Relaxed structures from a DFT study of an adatom of Pd on free-standing monolayer 2H-WSe2

They can include metastable forms and reference structures, such as a clean host or a free molecule. Learned potentials proposed many of the starting structures, and made any amorphous part.

A slab (PdSe72W36, charge +2), relaxed in r2SCAN+rVV10:
109
Lattice="19.7951 0 0 -9.8975 17.143 0 0 0 19" pbc="T T F"
Se 6.6 1.907 7.131
Se 9.897 1.903 7.121
Se 13.202 1.909 7.132
Se -1.649 4.759 7.142
Se 1.651 4.752 7.145
Se 4.946 4.756 7.132
Se 8.248 4.765 7.12
Se 11.553 4.76 7.12
Se 14.846 4.754 7.132
Se -3.295 7.616 7.122
Se -0.003 7.612 7.126
Se 3.297 7.622 7.119
Se 6.602 7.618 7.12
Se 9.896 7.614 7.119
Se 13.196 7.621 7.12
Se -4.952 10.475 7.122
Se -1.652 10.481 7.12
Se 1.654 10.476 7.12
Se 4.947 10.476 7.12
Se 8.25 10.48 7.132
Se 11.547 10.474 7.13
Se -3.299 13.335 7.125
Se -0.003 13.333 7.121
Se 3.303 13.34 7.126
Se 6.61 13.34 7.148
Se 9.895 13.33 7.147
Se -1.652 16.196 7.123
Se 1.656 16.191 7.123
Se 4.955 16.191 7.145
Se -0.003 1.868 7.225
Se 3.298 1.908 7.151
Se 16.504 1.901 7.159
Se -6.609 13.344 7.151
Se -8.269 16.205 7.223
Se -4.962 16.193 7.152
Se 8.276 16.212 7.227
W 3.315 0.029 8.839
W 6.604 0.002 8.8
W 13.191 0.005 8.8
W 16.468 0.006 8.84
W 1.667 2.865 8.833
W 4.958 2.854 8.809
W 8.254 2.865 8.791
W 11.541 2.858 8.792
W 14.846 2.856 8.811
W 18.129 2.882 8.836
W 0.001 5.717 8.806
W 3.305 5.73 8.798
W 6.598 5.714 8.79
W 9.903 5.709 8.787
W 13.196 5.72 8.791
W 16.489 5.72 8.799
W -4.944 8.567 8.788
W -1.649 8.579 8.789
W 1.647 8.572 8.789
W 4.95 8.569 8.787
W 8.251 8.571 8.789
W 11.542 8.564 8.79
W -6.595 11.422 8.799
W -3.304 11.428 8.79
W 0.003 11.426 8.787
W 3.301 11.433 8.789
W 6.588 11.417 8.798
W 9.903 11.422 8.808
W -4.934 14.277 8.81
W -1.649 14.292 8.791
W 1.645 14.285 8.79
W 4.945 14.282 8.808
W 8.258 14.266 8.834
W 11.525 14.258 8.836
W 0.004 17.14 8.789
W -9.882 17.132 8.926
Se 3.319 1.926 10.503
Se 6.617 1.909 10.467
Se 9.896 1.902 10.458
Se 13.183 1.91 10.468
Se 16.481 1.917 10.499
Se -0.001 2.036 10.545
Se -1.662 4.8 10.483
Se 1.666 4.793 10.478
Se 4.955 4.771 10.464
Se 8.251 4.768 10.458
Se 11.549 4.763 10.458
Se 14.837 4.77 10.467
Se -3.298 7.628 10.46
Se -0.002 7.631 10.462
Se 3.301 7.633 10.461
Se 6.601 7.619 10.455
Se 9.895 7.611 10.458
Se 13.197 7.622 10.457
Se -4.944 10.466 10.46
Se -1.649 10.481 10.456
Se 1.652 10.477 10.455
Se 4.939 10.467 10.46
Se 8.242 10.465 10.463
Se 11.554 10.459 10.465
Se -6.582 13.308 10.476
Se -3.283 13.325 10.467
Se -0.002 13.329 10.456
Se 3.287 13.33 10.464
Se 6.583 13.306 10.477
Se 9.892 13.302 10.505
Se 8.13 16.123 10.549
Se -4.917 16.186 10.478
Se -1.64 16.192 10.461
Se 1.644 16.188 10.461
Se 4.911 16.182 10.484
Se -8.119 16.115 10.555
Pd -9.875 17.123 11.881

A slab (PdSe72W36, charge +2, net moment 2 μB), relaxed in r2SCAN+rVV10:
109
Lattice="19.7951 0 0 -9.8975 17.143 0 0 0 19" pbc="T T F"
Se 3.3 1.905 7.145
Se 6.596 1.907 7.128
Se 9.898 1.905 7.117
Se 13.2 1.907 7.127
Se 16.496 1.905 7.144
Se -1.647 4.751 7.144
Se 1.648 4.751 7.144
Se 4.95 4.758 7.128
Se 8.249 4.762 7.115
Se 11.547 4.762 7.115
Se 14.847 4.758 7.127
Se -3.298 7.617 7.117
Se 0.001 7.614 7.122
Se 3.299 7.617 7.118
Se 6.599 7.619 7.117
Se 9.898 7.618 7.115
Se 13.197 7.619 7.117
Se -4.95 10.477 7.118
Se -1.65 10.475 7.118
Se 1.651 10.475 7.118
Se 4.951 10.477 7.118
Se 8.252 10.478 7.128
Se 11.545 10.478 7.128
Se -6.606 13.34 7.144
Se -3.302 13.335 7.122
Se 0.001 13.334 7.118
Se 3.304 13.335 7.122
Se 6.607 13.34 7.144
Se 9.898 13.333 7.145
Se -4.958 16.194 7.144
Se -1.651 16.191 7.117
Se 1.652 16.191 7.117
Se 4.959 16.194 7.144
Se 0.001 1.873 7.217
Se -8.274 16.206 7.217
Se 8.275 16.206 7.217
W 3.317 0.02 8.831
W 6.609 0.001 8.795
W 13.187 0.001 8.795
W 16.479 0.021 8.831
W 1.677 2.861 8.831
W 4.952 2.859 8.805
W 8.252 2.861 8.787
W 11.544 2.861 8.786
W 14.844 2.858 8.804
W 18.12 2.861 8.831
W -3.305 5.722 8.795
W 0.001 5.724 8.804
W 3.306 5.722 8.795
W 6.604 5.715 8.787
W 9.898 5.714 8.783
W 13.192 5.715 8.786
W -4.947 8.572 8.784
W -1.65 8.57 8.786
W 1.651 8.57 8.786
W 4.948 8.572 8.784
W 8.25 8.567 8.787
W 11.546 8.567 8.787
W -6.593 11.42 8.795
W -3.3 11.428 8.786
W 0.001 11.428 8.784
W 3.301 11.428 8.786
W 6.595 11.419 8.795
W 9.898 11.425 8.805
W -4.94 14.281 8.804
W -1.649 14.287 8.786
W 1.65 14.287 8.786
W 4.941 14.281 8.804
W 8.257 14.261 8.831
W 11.539 14.261 8.831
W 0.001 17.141 8.784
W 0.001 0 8.914
Se 3.324 1.918 10.5
Se 6.613 1.908 10.461
Se 9.898 1.904 10.452
Se 13.183 1.908 10.461
Se 16.473 1.918 10.5
Se 0.001 2.04 10.542
Se -1.663 4.791 10.474
Se 1.664 4.791 10.474
Se 4.959 4.772 10.461
Se 8.252 4.764 10.454
Se 11.544 4.764 10.454
Se 14.837 4.772 10.461
Se -3.301 7.628 10.457
Se 0.001 7.632 10.461
Se 3.303 7.628 10.458
Se 6.599 7.619 10.452
Se 9.898 7.614 10.454
Se 13.198 7.619 10.452
Se -4.942 10.469 10.457
Se -1.648 10.477 10.452
Se 1.649 10.477 10.452
Se 4.943 10.469 10.457
Se 8.244 10.462 10.462
Se 11.552 10.462 10.462
Se -6.579 13.306 10.474
Se -3.287 13.326 10.461
Se 0.001 13.332 10.452
Se 3.288 13.326 10.461
Se 6.58 13.306 10.474
Se 9.898 13.306 10.5
Se -8.13 16.123 10.542
Se 8.131 16.123 10.542
Se -4.915 16.187 10.474
Se -1.64 16.188 10.457
Se 1.641 16.189 10.457
Se 4.917 16.188 10.474
Pd 0 0.001 11.885

A slab (PdSe72W36), relaxed in r2SCAN+rVV10:
109
Lattice="19.7951 0 0 -9.8975 17.143 0 0 0 19" pbc="T T F"
Se 9.898 1.906 7.142
Se 8.248 4.761 7.143
Se 11.548 4.761 7.143
Se -3.299 7.617 7.142
Se 0 7.613 7.147
Se 3.3 7.617 7.142
Se 6.6 7.618 7.142
Se 9.898 7.62 7.143
Se 13.196 7.618 7.142
Se -4.95 10.477 7.142
Se -1.65 10.476 7.139
Se 1.651 10.476 7.138
Se 4.951 10.477 7.142
Se -3.304 13.336 7.147
Se 0 13.334 7.139
Se 3.304 13.336 7.147
Se -1.651 16.191 7.142
Se 1.651 16.191 7.142
Se 3.294 1.901 7.178
Se 6.593 1.906 7.153
Se 13.203 1.906 7.153
Se 16.502 1.901 7.178
Se -1.648 4.753 7.164
Se 1.649 4.754 7.164
Se 4.948 4.756 7.153
Se 14.848 4.756 7.153
Se 8.253 10.48 7.153
Se 11.544 10.48 7.153
Se -6.604 13.338 7.164
Se 6.605 13.338 7.164
Se 9.898 13.34 7.179
Se -4.956 16.193 7.164
Se 4.957 16.193 7.164
Se 0 1.871 7.252
Se -8.277 16.207 7.252
Se 8.278 16.207 7.252
W 6.607 -0.001 8.816
W 9.898 0 8.806
W 13.189 -0.001 8.816
W 4.952 2.859 8.829
W 8.25 2.858 8.81
W 11.545 2.858 8.81
W 14.844 2.859 8.829
W -3.302 5.721 8.816
W 0 5.719 8.825
W 3.303 5.721 8.816
W 6.601 5.715 8.81
W 9.898 5.714 8.807
W 13.195 5.715 8.81
W -4.948 8.571 8.806
W -1.65 8.573 8.806
W 1.651 8.573 8.806
W 4.95 8.571 8.806
W 8.248 8.569 8.81
W 11.548 8.569 8.81
W -6.593 11.422 8.816
W -3.297 11.427 8.806
W 0 11.428 8.803
W 3.298 11.427 8.806
W 6.594 11.422 8.816
W 9.898 11.425 8.829
W -4.944 14.283 8.825
W -1.647 14.285 8.806
W 1.648 14.285 8.806
W 4.945 14.283 8.825
W 3.325 0.007 8.855
W 16.47 0.007 8.855
W 1.669 2.876 8.855
W 18.127 2.876 8.855
W 8.241 14.26 8.855
W 11.555 14.26 8.855
W 0 0 8.957
Se 3.317 1.915 10.515
Se 6.611 1.905 10.482
Se 9.898 1.904 10.473
Se 13.185 1.905 10.482
Se 16.479 1.915 10.515
Se -1.662 4.797 10.498
Se 1.663 4.797 10.498
Se 4.956 4.772 10.482
Se 8.251 4.763 10.474
Se 11.545 4.763 10.474
Se 14.84 4.771 10.482
Se -3.301 7.628 10.475
Se 0.001 7.632 10.477
Se 3.302 7.629 10.475
Se 6.598 7.619 10.473
Se 9.898 7.616 10.474
Se 13.198 7.619 10.473
Se -4.941 10.469 10.475
Se -1.647 10.477 10.47
Se 1.648 10.477 10.47
Se 4.942 10.469 10.475
Se 8.243 10.465 10.482
Se 11.553 10.465 10.483
Se -6.574 13.305 10.498
Se -3.287 13.327 10.477
Se 0 13.33 10.47
Se 3.288 13.327 10.477
Se 6.575 13.305 10.498
Se 9.898 13.313 10.515
Se -4.912 16.184 10.498
Se -1.64 16.187 10.475
Se 1.64 16.187 10.475
Se 4.912 16.184 10.498
Se 0.001 2.051 10.571
Se -8.12 16.117 10.571
Se 8.121 16.117 10.571
Pd 0.001 0 11.862

A slab (PdSe72W36), relaxed in r2SCAN+rVV10:
109
Lattice="19.7951 0 0 -9.8975 17.143 0 0 0 19" pbc="T T F"
Se 0.004 1.906 7.001
Se 3.304 1.903 6.988
Se 6.6 1.903 6.989
Se 9.897 1.903 6.989
Se 13.193 1.903 6.988
Se 16.493 1.906 7.001
Se -1.649 4.761 6.993
Se 1.651 4.766 6.989
Se 4.949 4.762 6.989
Se 8.248 4.761 6.988
Se 11.547 4.762 6.989
Se 14.845 4.766 6.988
Se -3.298 7.618 6.993
Se 0 7.618 6.993
Se 3.299 7.621 6.989
Se 6.599 7.619 6.988
Se 9.898 7.619 6.988
Se 13.198 7.621 6.989
Se -4.947 10.476 6.991
Se -1.649 10.476 6.992
Se 1.649 10.476 6.991
Se 4.947 10.475 6.989
Se 8.249 10.476 6.989
Se 11.55 10.475 6.989
Se -6.598 13.334 6.993
Se -3.299 13.333 6.992
Se 0.001 13.333 6.992
Se 3.3 13.334 6.992
Se 6.596 13.33 6.988
Se 9.901 13.33 6.988
Se -8.248 16.191 6.993
Se -4.949 16.19 6.993
Se -1.649 16.189 6.991
Se 1.651 16.19 6.992
Se 4.95 16.19 6.993
Se 8.249 16.187 7.001
W 3.298 -0.001 8.658
W 6.599 0 8.656
W 9.898 0 8.656
W 13.199 -0.001 8.658
W -1.649 2.86 8.661
W 1.663 2.864 8.652
W 4.953 2.856 8.654
W 8.248 2.857 8.654
W 11.544 2.856 8.654
W 14.834 2.864 8.651
W -3.298 5.713 8.658
W 0 5.713 8.658
W 3.301 5.717 8.654
W 6.6 5.714 8.653
W 9.898 5.714 8.653
W 13.196 5.717 8.654
W -4.949 8.571 8.656
W -1.649 8.572 8.657
W 1.651 8.571 8.656
W 4.949 8.571 8.654
W 8.249 8.57 8.653
W 11.548 8.571 8.654
W -6.598 11.428 8.656
W -3.298 11.428 8.657
W 0 11.428 8.657
W 3.3 11.428 8.656
W 6.597 11.426 8.654
W 9.9 11.426 8.654
W -8.248 14.287 8.658
W -4.948 14.285 8.657
W -1.649 14.285 8.656
W 1.65 14.285 8.657
W 4.95 14.287 8.658
W 8.248 14.27 8.652
W -9.894 17.141 8.661
W 6.596 17.141 8.661
Se 0.002 1.905 10.339
Se 3.304 1.906 10.32
Se 6.6 1.905 10.32
Se 9.897 1.905 10.32
Se 13.193 1.906 10.32
Se 16.495 1.905 10.339
Se -1.649 4.76 10.327
Se 1.654 4.764 10.32
Se 4.951 4.762 10.318
Se 8.249 4.762 10.318
Se 11.546 4.762 10.318
Se 14.843 4.764 10.32
Se -3.299 7.619 10.322
Se 0.001 7.619 10.322
Se 3.301 7.62 10.321
Se 6.599 7.619 10.319
Se 9.898 7.618 10.318
Se 13.196 7.62 10.32
Se -4.948 10.476 10.321
Se -1.649 10.476 10.322
Se 1.65 10.476 10.321
Se 4.949 10.474 10.32
Se 8.249 10.474 10.318
Se 11.548 10.474 10.32
Se -6.598 13.333 10.322
Se -3.298 13.333 10.322
Se 0 13.333 10.322
Se 3.3 13.333 10.322
Se 6.598 13.329 10.32
Se 9.899 13.329 10.32
Se -8.248 16.191 10.327
Se -4.948 16.191 10.321
Se -1.649 16.19 10.321
Se 1.65 16.191 10.321
Se 4.95 16.191 10.326
Se 8.248 16.189 10.339
Pd 18.145 0.953 12.012

A slab (PdSe72W36, charge +1, net moment 1 μB), relaxed in r2SCAN+rVV10:
109
Lattice="19.7951 0 0 -9.8975 17.143 0 0 0 19" pbc="T T F"
Se 6.597 1.907 7.14
Se 9.898 1.904 7.13
Se 13.202 1.907 7.141
Se 4.948 4.756 7.14
Se 8.248 4.762 7.13
Se 11.551 4.761 7.13
Se 14.848 4.755 7.141
Se -3.296 7.617 7.13
Se 0 7.613 7.135
Se 3.299 7.619 7.129
Se 6.601 7.618 7.129
Se 9.898 7.616 7.129
Se 13.196 7.619 7.13
Se -4.95 10.475 7.13
Se -1.651 10.478 7.128
Se 1.653 10.477 7.128
Se 4.95 10.476 7.129
Se 8.251 10.479 7.14
Se 11.546 10.477 7.14
Se -3.301 13.336 7.134
Se 0 13.333 7.129
Se 3.303 13.338 7.135
Se -1.652 16.193 7.132
Se 1.654 16.192 7.132
Se 0 1.869 7.234
Se 3.296 1.905 7.163
Se 16.503 1.902 7.166
Se -1.648 4.756 7.15
Se 1.65 4.754 7.151
Se -6.607 13.341 7.156
Se 6.608 13.34 7.155
Se 9.898 13.333 7.158
Se -8.272 16.206 7.234
Se -4.958 16.193 7.156
Se 4.957 16.192 7.153
Se 8.276 16.209 7.235
W 3.32 0.017 8.845
W 6.606 0.002 8.807
W 13.191 0.002 8.807
W 16.472 0.008 8.846
W 1.669 2.873 8.841
W 4.955 2.856 8.817
W 8.253 2.861 8.799
W 11.544 2.858 8.799
W 14.844 2.857 8.818
W 18.129 2.878 8.842
W -3.303 5.722 8.805
W 0.001 5.717 8.813
W 3.304 5.725 8.804
W 6.6 5.715 8.798
W 9.9 5.711 8.796
W 13.197 5.716 8.799
W -4.946 8.569 8.795
W -1.649 8.575 8.796
W 1.65 8.574 8.796
W 4.95 8.569 8.794
W 8.251 8.568 8.798
W 11.545 8.566 8.798
W -6.593 11.42 8.805
W -3.3 11.428 8.797
W 0.002 11.427 8.793
W 3.301 11.429 8.796
W 6.592 11.419 8.805
W 9.9 11.423 8.816
W -4.939 14.28 8.816
W -1.647 14.288 8.797
W 1.647 14.286 8.797
W 4.944 14.282 8.815
W 8.255 14.261 8.841
W 11.538 14.26 8.843
W 0.002 17.141 8.796
W -9.892 17.137 8.936
Se 3.318 1.921 10.507
Se 6.614 1.908 10.473
Se 9.898 1.903 10.464
Se 13.184 1.908 10.474
Se 16.481 1.917 10.505
Se -1.662 4.797 10.488
Se 1.664 4.795 10.486
Se 4.956 4.771 10.471
Se 8.251 4.765 10.464
Se 11.547 4.763 10.464
Se 14.84 4.771 10.472
Se -3.299 7.628 10.466
Se 0 7.631 10.467
Se 3.301 7.63 10.466
Se 6.6 7.619 10.462
Se 9.898 7.613 10.464
Se 13.198 7.62 10.463
Se -4.942 10.467 10.466
Se -1.648 10.479 10.461
Se 1.65 10.477 10.461
Se 4.942 10.467 10.466
Se 8.243 10.464 10.471
Se 11.554 10.462 10.472
Se -6.579 13.306 10.484
Se -3.285 13.326 10.471
Se 0 13.33 10.462
Se 3.288 13.328 10.469
Se 6.581 13.305 10.484
Se 9.896 13.306 10.509
Se -4.914 16.185 10.486
Se -1.64 16.19 10.467
Se 1.643 16.188 10.466
Se 4.913 16.183 10.489
Se 0.001 2.041 10.552
Se -8.121 16.116 10.56
Se 8.126 16.118 10.557
Pd -9.89 17.129 11.872

A slab (PdSe72W36, charge +1, net moment 1 μB), relaxed in HSE06:
109
Lattice="19.7233 0 0 -9.8616 17.0809 0 0 0 19" pbc="T T F"
Se 0 1.894 7.025
Se 3.291 1.9 7.005
Se 6.575 1.899 7.001
Se 9.863 1.898 6.997
Se 13.15 1.899 7.002
Se 16.434 1.9 7.008
Se -1.644 4.747 6.998
Se 1.645 4.747 6.997
Se 4.932 4.744 6.996
Se 8.219 4.743 6.992
Se 11.506 4.743 6.992
Se 14.793 4.743 6.998
Se -3.287 7.594 6.991
Se 0 7.594 6.993
Se 3.287 7.594 6.99
Se 6.574 7.59 6.989
Se 9.862 7.587 6.988
Se 13.15 7.59 6.99
Se -4.93 10.44 6.993
Se -1.644 10.444 6.994
Se 1.645 10.444 6.994
Se 4.931 10.44 6.992
Se 8.218 10.434 6.993
Se 11.506 10.434 6.994
Se -6.579 13.287 7.011
Se -3.292 13.293 7.003
Se 0 13.291 6.999
Se 3.292 13.293 7.002
Se 6.58 13.287 7.01
Se 9.862 13.274 6.988
Se -8.218 16.134 7.035
Se -4.938 16.141 7.016
Se -1.645 16.136 7.002
Se 1.646 16.136 7.002
Se 4.939 16.141 7.016
Se 8.219 16.134 7.036
W 3.291 0.023 8.688
W 6.578 0.005 8.668
W 9.862 0.003 8.662
W 13.147 0.005 8.669
W 16.433 0.019 8.689
W 8.22 2.849 8.659
W 11.505 2.849 8.66
W 1.657 2.859 8.67
W 4.935 2.85 8.666
W 14.789 2.85 8.668
W 18.069 2.86 8.672
W -3.288 5.7 8.658
W 0 5.698 8.659
W 3.289 5.7 8.657
W 6.577 5.695 8.654
W 9.862 5.692 8.653
W 13.148 5.695 8.655
W -4.931 8.541 8.654
W -1.644 8.545 8.654
W 1.645 8.544 8.654
W 4.932 8.541 8.653
W 8.22 8.535 8.652
W 11.505 8.535 8.653
W -3.289 11.39 8.659
W 0 11.391 8.657
W 3.29 11.39 8.658
W 6.575 11.379 8.659
W 9.862 11.38 8.66
W 13.149 11.379 8.66
W -4.932 14.237 8.673
W -1.644 14.238 8.663
W 1.645 14.238 8.663
W 4.933 14.237 8.672
W 8.245 14.208 8.674
W 11.478 14.208 8.675
W -9.86 17.077 8.682
Se 0.002 1.947 10.33
Se 3.298 1.922 10.341
Se 6.583 1.905 10.328
Se 9.862 1.902 10.323
Se 13.142 1.905 10.329
Se 16.428 1.92 10.341
Se 8.22 4.749 10.319
Se 11.504 4.748 10.319
Se -1.648 4.765 10.326
Se 1.65 4.764 10.324
Se 4.935 4.756 10.32
Se 14.789 4.756 10.322
Se -3.288 7.598 10.318
Se 0.001 7.6 10.317
Se 3.289 7.598 10.317
Se 6.575 7.592 10.315
Se 9.862 7.588 10.316
Se 13.149 7.591 10.316
Se -4.928 10.433 10.32
Se -1.643 10.44 10.319
Se 1.644 10.44 10.318
Se 4.929 10.433 10.32
Se 8.217 10.424 10.319
Se 11.507 10.424 10.319
Se -6.574 13.267 10.326
Se -3.284 13.283 10.327
Se 0 13.285 10.323
Se 3.285 13.282 10.326
Se 6.574 13.267 10.325
Se 9.861 13.252 10.347
Se -8.183 16.093 10.346
Se -4.916 16.136 10.335
Se -1.639 16.134 10.327
Se 1.64 16.134 10.327
Se 4.917 16.134 10.336
Se 8.184 16.091 10.348
Pd 9.868 16.899 12.012

A slab (PdSe72W36), relaxed in HSE06:
109
Lattice="19.7233 0 0 -9.8616 17.0809 0 0 0 19" pbc="T T F"
Se 3.283 1.896 7.143
Se 6.571 1.899 7.122
Se 9.863 1.899 7.114
Se 13.154 1.899 7.122
Se 16.442 1.895 7.143
Se -1.642 4.739 7.131
Se 1.643 4.738 7.131
Se 4.93 4.74 7.122
Se 8.218 4.744 7.114
Se 11.507 4.744 7.114
Se 14.794 4.741 7.122
Se -3.287 7.591 7.114
Se 0 7.587 7.118
Se 3.287 7.59 7.113
Se 6.576 7.59 7.113
Se 9.862 7.592 7.114
Se 13.148 7.591 7.114
Se -4.932 10.439 7.114
Se -1.644 10.439 7.112
Se 1.644 10.438 7.111
Se 4.931 10.439 7.113
Se 8.221 10.441 7.121
Se 11.502 10.441 7.122
Se -6.579 13.289 7.131
Se -3.291 13.288 7.118
Se 0 13.286 7.112
Se 3.291 13.288 7.118
Se 6.579 13.289 7.131
Se 9.862 13.29 7.143
Se -4.936 16.134 7.131
Se -1.644 16.133 7.114
Se 1.646 16.133 7.114
Se 4.938 16.134 7.131
Se 0.001 1.864 7.212
Se -8.247 16.149 7.211
Se 8.248 16.149 7.211
W 3.311 0.007 8.815
W 6.582 0 8.782
W 9.863 0 8.774
W 13.143 -0.001 8.782
W 16.414 0.006 8.815
W 4.935 2.848 8.792
W 8.221 2.848 8.777
W 11.505 2.848 8.777
W 14.79 2.849 8.792
W 1.662 2.864 8.815
W 18.063 2.864 8.814
W -3.29 5.701 8.782
W 0 5.698 8.79
W 3.291 5.7 8.782
W 6.577 5.694 8.777
W 9.862 5.693 8.775
W 13.148 5.695 8.777
W -4.931 8.541 8.774
W -1.644 8.543 8.775
W 1.645 8.542 8.775
W 4.931 8.54 8.774
W 8.218 8.538 8.776
W 11.505 8.538 8.777
W -6.571 11.381 8.782
W -3.286 11.386 8.775
W 0 11.388 8.773
W 3.286 11.386 8.775
W 6.57 11.381 8.781
W 9.861 11.383 8.791
W -4.927 14.232 8.79
W -1.641 14.234 8.775
W 1.642 14.234 8.775
W 4.927 14.232 8.789
W 8.212 14.21 8.814
W 11.512 14.211 8.814
W 0.001 0 8.915
Se 6.586 1.899 10.444
Se 9.863 1.897 10.437
Se 13.14 1.899 10.444
Se 8.221 4.746 10.437
Se 11.504 4.746 10.437
Se 4.938 4.753 10.444
Se 14.787 4.754 10.444
Se -3.289 7.6 10.439
Se 0 7.602 10.44
Se 3.29 7.599 10.438
Se 6.574 7.591 10.437
Se 9.862 7.589 10.437
Se 13.149 7.592 10.437
Se -4.925 10.433 10.439
Se -1.642 10.44 10.436
Se 1.642 10.439 10.436
Se 4.925 10.432 10.438
Se 8.213 10.428 10.444
Se 11.509 10.429 10.444
Se -3.278 13.28 10.441
Se 0 13.283 10.436
Se 3.278 13.28 10.44
Se -1.635 16.13 10.439
Se 1.637 16.13 10.439
Se 3.305 1.907 10.472
Se 16.421 1.908 10.471
Se 0 2.03 10.519
Se -1.655 4.775 10.458
Se 1.656 4.775 10.458
Se -6.554 13.26 10.458
Se 6.554 13.26 10.457
Se 9.862 13.265 10.47
Se -8.104 16.066 10.519
Se -4.899 16.127 10.457
Se 4.9 16.127 10.458
Se 8.105 16.065 10.52
Pd 0.001 0.001 11.889

A slab (PdSe72W36, charge +2), relaxed in HSE06:
109
Lattice="19.7233 0 0 -9.8616 17.0809 0 0 0 19" pbc="T T F"
Se 3.283 1.897 7.118
Se 6.575 1.899 7.097
Se 9.862 1.892 7.089
Se 13.15 1.899 7.097
Se 16.442 1.896 7.12
Se -1.644 4.738 7.106
Se 1.646 4.737 7.107
Se 4.93 4.735 7.098
Se 8.215 4.743 7.087
Se 11.51 4.743 7.087
Se 14.794 4.735 7.098
Se -3.282 7.59 7.087
Se 0 7.581 7.093
Se 3.284 7.59 7.087
Se 6.578 7.589 7.087
Se 9.862 7.582 7.085
Se 13.147 7.59 7.087
Se -4.931 10.434 7.088
Se -1.647 10.439 7.088
Se 1.648 10.439 7.088
Se 4.931 10.434 7.088
Se 8.218 10.437 7.097
Se 11.507 10.436 7.097
Se -6.586 13.292 7.116
Se -3.287 13.287 7.092
Se 0 13.281 7.09
Se 3.288 13.288 7.092
Se 6.587 13.292 7.116
Se 9.862 13.277 7.106
Se -4.94 16.13 7.115
Se -1.648 16.133 7.092
Se 1.65 16.133 7.092
Se 4.94 16.13 7.114
Se 0 1.858 7.182
Se -8.239 16.147 7.182
Se 8.241 16.148 7.182
W 3.305 0.016 8.8
W 6.577 0.002 8.764
W 13.147 0.003 8.764
W 16.418 0.013 8.8
W 4.937 2.84 8.77
W 8.225 2.849 8.755
W 11.5 2.848 8.755
W 14.788 2.84 8.771
W 1.658 2.861 8.792
W 18.067 2.863 8.792
W -3.292 5.701 8.76
W 0.001 5.69 8.767
W 3.293 5.702 8.76
W 6.574 5.694 8.753
W 9.863 5.685 8.751
W 13.15 5.695 8.754
W -4.928 8.533 8.751
W -1.641 8.543 8.753
W 1.642 8.542 8.753
W 4.93 8.534 8.751
W 8.224 8.534 8.752
W 11.5 8.533 8.752
W -6.567 11.377 8.761
W -3.292 11.388 8.754
W 0.001 11.381 8.751
W 3.292 11.388 8.754
W 6.567 11.376 8.761
W 9.863 11.379 8.768
W -4.919 14.224 8.772
W -1.64 14.235 8.755
W 1.641 14.234 8.755
W 4.922 14.225 8.771
W 8.24 14.212 8.793
W 11.483 14.211 8.793
W 0.001 17.074 8.754
W 9.864 17.064 8.879
Se 6.591 1.901 10.428
Se 9.862 1.893 10.418
Se 13.134 1.901 10.428
Se 4.938 4.749 10.423
Se 8.218 4.747 10.418
Se 11.507 4.746 10.418
Se 14.786 4.749 10.424
Se -1.656 4.773 10.439
Se 1.657 4.772 10.438
Se -3.285 7.599 10.42
Se 0 7.597 10.42
Se 3.286 7.6 10.42
Se 6.577 7.59 10.416
Se 9.862 7.58 10.417
Se 13.148 7.591 10.416
Se -4.925 10.425 10.42
Se -1.645 10.439 10.416
Se 1.646 10.439 10.416
Se 4.925 10.425 10.421
Se 8.212 10.423 10.422
Se 11.512 10.422 10.422
Se -6.563 13.26 10.432
Se -3.273 13.277 10.427
Se 0 13.278 10.417
Se 3.274 13.278 10.427
Se 6.565 13.26 10.433
Se -4.9 16.123 10.439
Se -1.638 16.13 10.422
Se 1.639 16.13 10.422
Se 4.9 16.122 10.44
Se 3.304 1.915 10.456
Se 16.421 1.914 10.455
Se 0 2.003 10.489
Se 9.861 13.251 10.462
Se -8.108 16.066 10.503
Se 8.11 16.067 10.503
Pd 9.866 17.039 11.915
